Relaxed structures: Pm-3m KMgF3(100) on R-3m Ba3P2O8(0001)

5 cells of KMgF3(100) on 3 of Ba3P2O8(0001), with [011] along [1-210]; the film is strained by +3.7% and −0.2% in the plane and −0.7% along its normal. The learned potential PET-MAD placed the film on the substrate, for up to three pairs of terminations. DFT then relaxed up to 6 Å on each side of the interface, with the rest of the substrate held and the rest of the film rigid, and the same atoms of each slab alone.

The interface (27 Ba, 75 F, 25 K, 25 Mg, 72 O and 18 P atoms), relaxed in r2SCAN+rVV10:
242
Lattice="5.575 0 0 -2.7875 14.4844 0 0 0 53.76" pbc="T T F"
Ba 0.001 -0.001 7.354
Ba 2.788 4.827 7.354
Ba 0.001 9.655 7.354
O 2.78 0.162 7.78
O 1.535 2.341 7.787
O 4.044 2.331 7.789
O -0.008 4.99 7.78
O -1.253 7.17 7.787
O 1.256 7.159 7.789
O 2.78 9.818 7.78
O -1.531 11.987 7.789
O 1.535 11.998 7.787
P 2.786 1.609 8.323
P -0.002 6.437 8.323
P 2.786 11.265 8.323
Ba 0.001 3.222 9.824
Ba 2.788 8.05 9.824
Ba 0.001 12.879 9.824
O 2.785 1.602 9.867
O 2.788 4.827 9.878
O -0.003 6.43 9.867
O 0.001 9.655 9.878
O 2.785 11.258 9.867
O -2.787 14.483 9.878
P 0 0 11.418
P 2.788 4.828 11.418
P 0 9.656 11.418
O 0 1.455 11.94
O 1.528 4.101 11.94
O 4.047 4.101 11.94
O 2.787 6.283 11.94
O -1.26 8.929 11.94
O 1.26 8.929 11.94
O 0 11.111 11.94
O -1.528 13.757 11.94
O 1.528 13.757 11.94
Ba 2.787 1.609 12.48
Ba 0 6.438 12.48
Ba 2.787 11.266 12.48
Ba 0 3.219 14.206
Ba 2.787 8.047 14.206
Ba 0 12.875 14.206
O 1.26 0.727 14.746
O 4.315 0.727 14.746
O 2.787 3.373 14.746
O 1.528 5.556 14.746
O 4.047 5.556 14.746
O 0 8.201 14.746
O -1.26 10.384 14.746
O 1.26 10.384 14.746
O 2.787 13.03 14.746
P 0 0 15.276
P 2.787 4.828 15.276
P 0 9.656 15.276
O 0 0 16.811
Ba 2.787 1.609 16.827
O 0 3.219 16.843
O 2.787 4.828 16.811
Ba 0 6.438 16.827
O 2.787 8.047 16.843
O 0 9.656 16.811
Ba 2.787 11.266 16.827
O 0 12.875 16.843
P 0 3.219 18.377
P 2.787 8.047 18.377
P 0 12.875 18.377
O 1.26 2.491 18.907
O 4.315 2.491 18.907
O 0 4.673 18.907
O 1.528 7.319 18.907
O 4.047 7.319 18.907
O 2.787 9.502 18.907
O -1.26 12.148 18.907
O 1.26 12.148 18.907
O 0 14.33 18.907
Ba 0 0 19.448
Ba 2.787 4.828 19.448
Ba 0 9.656 19.448
Ba 2.787 1.609 21.173
Ba 0 6.438 21.173
Ba 2.787 11.266 21.173
O 1.263 13.571 21.601
O 1.28 4 21.749
O 4.335 4.001 21.653
O 2.751 6.579 21.742
O 1.484 8.778 21.657
O 0.018 11.374 21.728
O -1.261 13.557 21.695
O 0.009 1.807 21.759
O -1.554 8.754 21.792
P 0 3.275 22.248
P 2.721 8.046 22.25
P 0.022 12.853 22.199
O 2.74 1.786 23.699
O 0.119 12.908 23.725
O -0.079 3.372 23.779
O 2.57 8.063 23.771
Ba 2.71 14.397 23.77
Ba 2.915 4.755 23.895
Ba 0.023 9.653 23.92
O 3.115 11.166 23.999
O -0.419 6.836 24.566
P 2.706 1.613 25.228
P 2.773 11.303 25.504
O 1.449 0.845 25.672
O 3.955 0.839 25.692
O 1.483 5.637 25.816
O 2.686 2.987 25.926
P 0.207 6.445 25.929
O 1.498 10.539 25.852
O 2.646 12.787 25.887
Ba 3.138 8.029 26.28
Ba -0.144 2.988 26.428
O -1.61 10.695 26.354
Ba -0.127 13.028 26.362
O -0.896 5.638 26.696
O 0.502 7.764 26.71
Mg -1.522 10.774 28.544
F 3.388 0.827 28.628
F 0.591 0.969 28.561
F 3.495 3.612 28.59
F 2.753 6.723 28.649
F 2.637 9.45 28.592
F -2.073 12.633 28.589
F 0.714 3.692 28.738
Mg 4.239 5.397 28.678
Mg 1.168 8.077 28.744
F 0.759 12.568 28.704
Mg 2.083 2.285 28.776
F -0.12 9.522 28.797
Mg 2.081 13.99 28.766
F -0.007 6.656 29.173
F -1.354 10.988 30.602
K 1.485 10.953 30.638
K -0.88 13.864 30.634
F 1.909 2.239 30.702
K 4.678 2.361 30.669
F 4.235 5.112 30.678
K 1.565 5.231 30.699
F 1.526 8.188 30.707
F 1.936 13.999 30.693
K -1.362 8.148 30.762
F 0.289 3.767 32.603
Mg 4.397 5.203 32.642
F 0.185 6.664 32.643
Mg -1.194 11.012 32.621
F 0.28 12.443 32.56
F 3.117 0.843 32.67
F 0.331 0.884 32.681
Mg 1.725 2.3 32.665
F 3.065 3.744 32.729
F 2.976 6.659 32.655
Mg 1.572 8.117 32.657
F 0.171 9.564 32.651
F 2.965 9.578 32.676
F 3.064 12.468 32.693
Mg 1.727 13.915 32.655
F 1.646 2.316 34.619
K 4.433 2.316 34.619
K 1.646 5.213 34.619
F 4.433 5.213 34.619
K -1.142 8.109 34.619
F 1.646 8.109 34.619
F -1.142 11.006 34.619
K 1.646 11.006 34.619
K -1.142 13.903 34.619
F 1.646 13.903 34.619
F 0.252 0.867 36.579
F 3.039 0.867 36.579
Mg 1.646 2.316 36.579
F 0.252 3.764 36.579
F 3.039 3.764 36.579
Mg 4.433 5.213 36.579
F 0.252 6.661 36.579
F 3.039 6.661 36.579
Mg 1.646 8.109 36.579
F 0.252 9.558 36.579
F 3.039 9.558 36.579
Mg -1.142 11.006 36.579
F 0.252 12.455 36.579
F 3.039 12.455 36.579
Mg 1.646 13.903 36.579
F 1.646 2.316 38.539
K 4.433 2.316 38.539
K 1.646 5.213 38.539
F 4.433 5.213 38.539
K -1.142 8.109 38.539
F 1.646 8.109 38.539
F -1.142 11.006 38.539
K 1.646 11.006 38.539
K -1.142 13.903 38.539
F 1.646 13.903 38.539
F 0.252 0.867 40.5
F 3.039 0.867 40.5
Mg 1.646 2.316 40.5
F 0.252 3.764 40.5
F 3.039 3.764 40.5
Mg 4.433 5.213 40.5
F 0.252 6.661 40.5
F 3.039 6.661 40.5
Mg 1.646 8.109 40.5
F 0.252 9.558 40.5
F 3.039 9.558 40.5
Mg -1.142 11.006 40.5
F 0.252 12.455 40.5
F 3.039 12.455 40.5
Mg 1.646 13.903 40.5
F 1.645 2.317 42.468
K 4.431 2.314 42.452
K 1.643 5.211 42.452
F 4.432 5.214 42.468
K -1.144 8.108 42.452
F 1.645 8.111 42.468
F -1.143 11.008 42.468
K 1.643 11.005 42.452
K -1.144 13.901 42.452
F 1.645 13.905 42.468
F 0.253 0.868 44.424
F 3.04 0.869 44.425
Mg 1.644 2.317 44.444
F 0.252 3.765 44.425
F 3.041 3.765 44.424
Mg 4.432 5.213 44.444
F 0.253 6.662 44.424
F 3.04 6.662 44.425
Mg 1.644 8.11 44.444
F 0.252 9.559 44.425
F 3.04 9.558 44.424
Mg -1.143 11.007 44.444
F 0.253 12.455 44.424
F 3.04 12.456 44.425
Mg 1.644 13.904 44.444
K 4.435 2.318 46.307
K 1.647 5.215 46.307
K -1.141 8.112 46.307
K 1.647 11.009 46.307
K -1.141 13.905 46.307
F 1.644 2.318 46.403
F 4.431 5.215 46.403
F 1.644 8.111 46.403
F -1.144 11.008 46.403
F 1.644 13.905 46.403

The strained slab of Pm-3m KMgF3(100) alone (75 F, 25 K and 25 Mg atoms), relaxed in r2SCAN+rVV10:
125
Lattice="5.575 0 0 -2.7875 14.4844 0 0 0 32" pbc="T T F"
F 0.246 0.869 7.132
F 3.035 0.867 7.13
F 0.247 3.764 7.13
F 3.034 3.766 7.132
F 0.246 6.663 7.132
F 3.035 6.661 7.13
F 0.247 9.558 7.13
F 3.034 9.56 7.132
F 0.246 12.457 7.132
F 3.035 12.455 7.13
Mg 1.643 2.317 7.236
Mg 4.43 5.213 7.236
Mg 1.643 8.11 7.236
Mg -1.145 11.007 7.236
Mg 1.643 13.904 7.236
K 4.43 2.318 9.099
K 1.643 5.215 9.099
K -1.145 8.112 9.099
K 1.643 11.008 9.099
K -1.145 13.905 9.099
F 1.642 2.316 9.16
F 4.429 5.213 9.16
F 1.642 8.11 9.16
F -1.146 11.007 9.16
F 1.642 13.904 9.16
F 0.248 0.867 11.117
F 3.036 0.866 11.116
Mg 1.643 2.315 11.124
F 0.248 3.763 11.116
F 3.036 3.764 11.117
Mg 4.431 5.212 11.124
F 0.248 6.661 11.117
F 3.036 6.66 11.116
Mg 1.643 8.109 11.124
F 0.248 9.557 11.116
F 3.036 9.558 11.117
Mg -1.144 11.006 11.124
F 0.248 12.455 11.117
F 3.036 12.454 11.116
Mg 1.643 13.903 11.124
F 1.643 2.316 13.086
K 4.431 2.316 13.086
K 1.643 5.213 13.086
F 4.431 5.213 13.086
K -1.145 8.109 13.086
F 1.643 8.109 13.086
F -1.145 11.006 13.086
K 1.643 11.006 13.086
K -1.145 13.903 13.086
F 1.643 13.903 13.086
F 0.249 0.867 15.047
F 3.037 0.867 15.047
Mg 1.643 2.316 15.047
F 0.249 3.764 15.047
F 3.037 3.764 15.047
Mg 4.431 5.213 15.047
F 0.249 6.661 15.047
F 3.037 6.661 15.047
Mg 1.643 8.109 15.047
F 0.249 9.558 15.047
F 3.037 9.558 15.047
Mg -1.145 11.006 15.047
F 0.249 12.455 15.047
F 3.037 12.455 15.047
Mg 1.643 13.903 15.047
F 1.643 2.316 17.007
K 4.431 2.316 17.007
K 1.643 5.213 17.007
F 4.431 5.213 17.007
K -1.145 8.109 17.007
F 1.643 8.109 17.007
F -1.145 11.006 17.007
K 1.643 11.006 17.007
K -1.145 13.903 17.007
F 1.643 13.903 17.007
F 0.249 0.867 18.967
F 3.037 0.867 18.967
Mg 1.643 2.316 18.967
F 0.249 3.764 18.967
F 3.037 3.764 18.967
Mg 4.431 5.213 18.967
F 0.249 6.661 18.967
F 3.037 6.661 18.967
Mg 1.643 8.109 18.967
F 0.249 9.558 18.967
F 3.037 9.558 18.967
Mg -1.145 11.006 18.967
F 0.249 12.455 18.967
F 3.037 12.455 18.967
Mg 1.643 13.903 18.967
F 1.642 2.317 20.936
K 4.428 2.314 20.919
K 1.641 5.211 20.919
F 4.429 5.214 20.936
K -1.147 8.108 20.919
F 1.642 8.111 20.936
F -1.146 11.008 20.936
K 1.641 11.005 20.919
K -1.147 13.901 20.919
F 1.642 13.904 20.936
F 0.25 0.868 22.892
F 3.037 0.868 22.892
Mg 1.642 2.316 22.911
F 0.25 3.765 22.892
F 3.038 3.765 22.892
Mg 4.429 5.213 22.911
F 0.25 6.661 22.892
F 3.037 6.662 22.892
Mg 1.642 8.11 22.911
F 0.25 9.559 22.892
F 3.038 9.558 22.892
Mg -1.146 11.007 22.911
F 0.25 12.455 22.892
F 3.037 12.456 22.892
Mg 1.642 13.904 22.911
K 4.432 2.318 24.775
K 1.644 5.215 24.775
K -1.143 8.112 24.775
K 1.644 11.009 24.775
K -1.143 13.905 24.775
F 1.641 2.318 24.87
F 4.428 5.215 24.87
F 1.641 8.111 24.87
F -1.147 11.008 24.87
F 1.641 13.905 24.87

The interface (27 Ba, 75 F, 25 K, 25 Mg, 72 O and 18 P atoms), relaxed in r2SCAN+rVV10:
242
Lattice="5.575 0 0 -2.7875 14.4844 0 0 0 53.76" pbc="T T F"
Ba 0.001 -0.001 7.335
Ba 2.788 4.827 7.335
Ba 0.001 9.655 7.335
O 2.78 0.162 7.761
O 1.535 2.341 7.768
O 4.044 2.331 7.769
O -0.008 4.99 7.761
O -1.253 7.17 7.768
O 1.256 7.159 7.769
O 2.78 9.818 7.761
O -1.531 11.987 7.769
O 1.535 11.998 7.768
P 2.786 1.609 8.304
P -0.002 6.437 8.304
P 2.786 11.265 8.304
O 2.785 1.602 9.847
Ba 0.001 3.222 9.805
O -0.003 6.43 9.847
Ba 2.788 8.05 9.805
O 2.785 11.258 9.847
Ba 0.001 12.879 9.805
O 2.788 4.827 9.859
O 0.001 9.655 9.859
O -2.787 14.483 9.859
P 0 0 11.399
P 2.788 4.828 11.399
P 0 9.656 11.399
O 0 1.455 11.921
O 1.528 4.101 11.921
O 4.047 4.101 11.921
O 2.787 6.283 11.921
O -1.26 8.929 11.921
O 1.26 8.929 11.921
O 0 11.111 11.921
O -1.528 13.757 11.921
O 1.528 13.757 11.921
Ba 2.787 1.609 12.461
Ba 0 6.438 12.461
Ba 2.787 11.266 12.461
Ba 0 3.219 14.187
Ba 2.787 8.047 14.187
Ba 0 12.875 14.187
O 1.26 0.727 14.727
O 4.315 0.727 14.727
O 2.787 3.373 14.727
O 1.528 5.556 14.727
O 4.047 5.556 14.727
O 0 8.201 14.727
O -1.26 10.384 14.727
O 1.26 10.384 14.727
O 2.787 13.03 14.727
P 0 0 15.257
P 2.787 4.828 15.257
P 0 9.656 15.257
O 0 0 16.791
Ba 2.787 1.609 16.808
O 0 3.219 16.824
O 2.787 4.828 16.791
Ba 0 6.438 16.808
O 2.787 8.047 16.824
O 0 9.656 16.791
Ba 2.787 11.266 16.808
O 0 12.875 16.824
P 0 3.219 18.358
P 2.787 8.047 18.358
P 0 12.875 18.358
O 1.26 2.491 18.888
O 4.315 2.491 18.888
O 0 4.673 18.888
O 1.528 7.319 18.888
O 4.047 7.319 18.888
O 2.787 9.502 18.888
O -1.26 12.148 18.888
O 1.26 12.148 18.888
O 0 14.33 18.888
Ba 0 0 19.429
Ba 2.787 4.828 19.429
Ba 0 9.656 19.429
Ba 2.787 1.609 21.154
Ba 0 6.438 21.154
Ba 2.787 11.266 21.154
O -1.53 8.771 21.629
O 1.516 8.773 21.647
O 0.012 1.754 21.723
O 1.282 3.94 21.71
O 4.331 3.942 21.66
O 2.78 6.581 21.693
O 0 11.424 21.709
O -1.269 13.611 21.715
O 1.257 13.615 21.691
P 0.008 3.22 22.22
P 2.784 8.053 22.168
P -0.001 12.885 22.23
O 2.793 8.112 23.702
O -0.031 3.26 23.758
Ba 2.87 4.759 23.813
O -0.083 6.535 23.787
Ba -0.025 9.626 23.783
O 2.861 11.359 23.788
O 0.024 12.894 23.768
O 2.795 1.627 23.855
Ba 2.744 14.467 23.859
P 0.06 6.461 25.319
P 2.759 11.263 25.321
P 2.765 1.597 25.398
O 1.341 5.725 25.734
O 1.512 10.479 25.75
O 1.469 0.93 25.923
O 4.406 5.717 25.918
O 0.092 7.887 25.924
O -1.563 10.535 25.892
O 3.978 0.813 25.954
O 2.802 3.045 25.958
O 2.72 12.678 25.954
Ba 2.899 8.043 26.203
Ba -0.012 3.285 26.341
Ba -0.073 12.781 26.339
K 1.843 14.134 28.55
K 1.768 2.071 28.733
F 4.436 2.384 28.712
F 1.12 4.883 28.693
K 3.896 5.189 28.7
F 3.825 8.077 28.682
F 1.099 11.123 28.706
F -1.141 13.734 28.699
K 0.901 8.124 28.771
K -1.665 10.916 28.77
F 2.919 0.763 30.626
F 0.131 0.854 30.612
F 2.742 3.674 30.648
Mg 1.244 5.111 30.634
F -0.215 6.595 30.599
F 2.563 6.603 30.597
F -0.22 9.502 30.647
F 2.564 9.502 30.633
Mg 1.241 11.001 30.646
F 2.711 12.448 30.62
Mg 4.243 2.27 30.683
Mg 3.94 8.048 30.66
Mg -1.341 13.829 30.671
F -0.072 3.716 30.869
F -0.11 12.36 30.859
F 4.119 2.206 32.642
F 1.323 5.202 32.625
K 4.074 5.155 32.645
F -1.547 8.037 32.619
K 1.246 8.049 32.636
F 1.323 10.918 32.631
K 1.357 13.844 32.644
F -1.462 13.893 32.637
K 1.362 2.253 32.658
K -1.507 10.947 32.654
F -0.086 0.808 34.601
F 2.702 0.808 34.601
Mg 4.095 2.257 34.601
F -0.086 3.705 34.601
F 2.702 3.705 34.601
Mg 1.308 5.154 34.601
F -0.086 6.602 34.601
F 2.702 6.602 34.601
Mg -1.48 8.05 34.601
F -0.086 9.499 34.601
F 2.702 9.499 34.601
Mg 1.308 10.947 34.601
F -0.086 12.396 34.601
F 2.702 12.396 34.601
Mg -1.48 13.844 34.601
K 1.308 2.257 36.561
F 4.095 2.257 36.561
F 1.308 5.154 36.561
K 4.095 5.154 36.561
F -1.48 8.05 36.561
K 1.308 8.05 36.561
K -1.48 10.947 36.561
F 1.308 10.947 36.561
F -1.48 13.844 36.561
K 1.308 13.844 36.561
F -0.086 0.808 38.522
F 2.702 0.808 38.522
Mg 4.095 2.257 38.522
F -0.086 3.705 38.522
F 2.702 3.705 38.522
Mg 1.308 5.154 38.522
F -0.086 6.602 38.522
F 2.702 6.602 38.522
Mg -1.48 8.05 38.522
F -0.086 9.499 38.522
F 2.702 9.499 38.522
Mg 1.308 10.947 38.522
F -0.086 12.396 38.522
F 2.702 12.396 38.522
Mg -1.48 13.844 38.522
K 1.308 2.257 40.482
F 4.095 2.257 40.482
F 1.308 5.154 40.482
K 4.095 5.154 40.482
F -1.48 8.05 40.482
K 1.308 8.05 40.482
K -1.48 10.947 40.482
F 1.308 10.947 40.482
F -1.48 13.844 40.482
K 1.308 13.844 40.482
Mg 4.099 2.257 42.443
Mg 1.311 5.154 42.443
Mg -1.477 8.051 42.443
Mg 1.311 10.948 42.443
Mg -1.477 13.844 42.443
F -0.088 0.805 42.453
F 2.701 0.809 42.451
F -0.087 3.706 42.451
F 2.7 3.702 42.453
F -0.088 6.599 42.453
F 2.701 6.603 42.451
F -0.087 9.5 42.451
F 2.7 9.496 42.453
F -0.088 12.393 42.453
F 2.701 12.397 42.451
F 4.096 2.257 44.407
F 1.308 5.154 44.407
F -1.479 8.051 44.407
F 1.308 10.948 44.407
F -1.479 13.845 44.407
K 1.307 2.256 44.465
K 4.094 5.153 44.465
K 1.307 8.05 44.465
K -1.481 10.947 44.465
K 1.307 13.844 44.465
Mg 4.094 2.257 46.333
Mg 1.307 5.154 46.333
Mg -1.481 8.051 46.333
Mg 1.307 10.948 46.333
Mg -1.481 13.845 46.333
F -0.09 0.806 46.438
F 2.699 0.81 46.437
F -0.089 3.707 46.437
F 2.697 3.703 46.438
F -0.09 6.6 46.438
F 2.699 6.604 46.437
F -0.089 9.501 46.437
F 2.697 9.497 46.438
F -0.09 12.394 46.438
F 2.699 12.398 46.437

The strained slab of Pm-3m KMgF3(100) alone (75 F, 25 K and 25 Mg atoms), relaxed in r2SCAN+rVV10:
125
Lattice="5.575 0 0 -2.7875 14.4844 0 0 0 32" pbc="T T F"
F 4.102 2.258 7.131
F 1.314 5.155 7.131
F -1.473 8.052 7.131
F 1.314 10.949 7.131
F -1.473 13.846 7.131
K 1.316 2.259 7.226
K 4.103 5.155 7.226
K 1.316 8.052 7.226
K -1.472 10.949 7.226
K 1.316 13.846 7.226
F -0.079 0.809 9.111
F 2.709 0.809 9.112
Mg 4.103 2.258 9.085
F -0.079 3.706 9.112
F 2.708 3.706 9.111
Mg 1.315 5.155 9.085
F -0.079 6.603 9.111
F 2.709 6.603 9.112
Mg -1.473 8.052 9.085
F -0.079 9.5 9.112
F 2.708 9.5 9.111
Mg 1.315 10.949 9.085
F -0.079 12.397 9.111
F 2.709 12.397 9.112
Mg -1.473 13.845 9.085
K 1.315 2.258 11.08
F 4.102 2.258 11.065
F 1.315 5.154 11.065
K 4.103 5.155 11.08
F -1.473 8.051 11.065
K 1.315 8.052 11.08
K -1.472 10.949 11.08
F 1.315 10.948 11.065
F -1.473 13.845 11.065
K 1.315 13.846 11.08
F -0.078 0.809 13.034
F 2.709 0.809 13.034
Mg 4.103 2.257 13.034
F -0.078 3.706 13.034
F 2.709 3.706 13.034
Mg 1.315 5.154 13.034
F -0.078 6.603 13.034
F 2.709 6.603 13.034
Mg -1.472 8.051 13.034
F -0.078 9.5 13.034
F 2.709 9.5 13.034
Mg 1.315 10.948 13.034
F -0.078 12.396 13.034
F 2.709 12.396 13.034
Mg -1.472 13.845 13.034
K 1.315 2.257 14.994
F 4.103 2.257 14.994
F 1.315 5.154 14.994
K 4.103 5.154 14.994
F -1.472 8.051 14.994
K 1.315 8.051 14.994
K -1.472 10.948 14.994
F 1.315 10.948 14.994
F -1.472 13.845 14.994
K 1.315 13.845 14.994
F -0.078 0.809 16.954
F 2.709 0.809 16.954
Mg 4.103 2.257 16.954
F -0.078 3.706 16.954
F 2.709 3.706 16.954
Mg 1.315 5.154 16.954
F -0.078 6.603 16.954
F 2.709 6.603 16.954
Mg -1.472 8.051 16.954
F -0.078 9.5 16.954
F 2.709 9.5 16.954
Mg 1.315 10.948 16.954
F -0.078 12.396 16.954
F 2.709 12.396 16.954
Mg -1.472 13.845 16.954
K 1.315 2.257 18.915
F 4.103 2.257 18.915
F 1.315 5.154 18.915
K 4.103 5.154 18.915
F -1.472 8.051 18.915
K 1.315 8.051 18.915
K -1.472 10.948 18.915
F 1.315 10.948 18.915
F -1.472 13.845 18.915
K 1.315 13.845 18.915
F -0.08 0.806 20.886
F 2.708 0.81 20.884
Mg 4.106 2.258 20.876
F -0.079 3.707 20.884
F 2.707 3.703 20.886
Mg 1.318 5.155 20.876
F -0.08 6.6 20.886
F 2.708 6.604 20.884
Mg -1.469 8.052 20.876
F -0.079 9.501 20.884
F 2.707 9.497 20.886
Mg 1.318 10.948 20.876
F -0.08 12.394 20.886
F 2.708 12.398 20.884
Mg -1.469 13.845 20.876
F 4.103 2.258 22.84
F 1.316 5.155 22.84
F -1.472 8.052 22.84
F 1.316 10.949 22.84
F -1.472 13.846 22.84
K 1.314 2.257 22.897
K 4.102 5.154 22.897
K 1.314 8.051 22.897
K -1.473 10.948 22.897
K 1.314 13.845 22.897
Mg 4.102 2.258 24.766
Mg 1.314 5.155 24.766
Mg -1.473 8.052 24.766
Mg 1.314 10.949 24.766
Mg -1.473 13.845 24.766
F -0.083 0.807 24.871
F 2.707 0.811 24.87
F -0.081 3.708 24.87
F 2.705 3.704 24.871
F -0.083 6.601 24.871
F 2.707 6.605 24.87
F -0.081 9.502 24.87
F 2.705 9.498 24.871
F -0.083 12.395 24.871
F 2.706 12.399 24.87
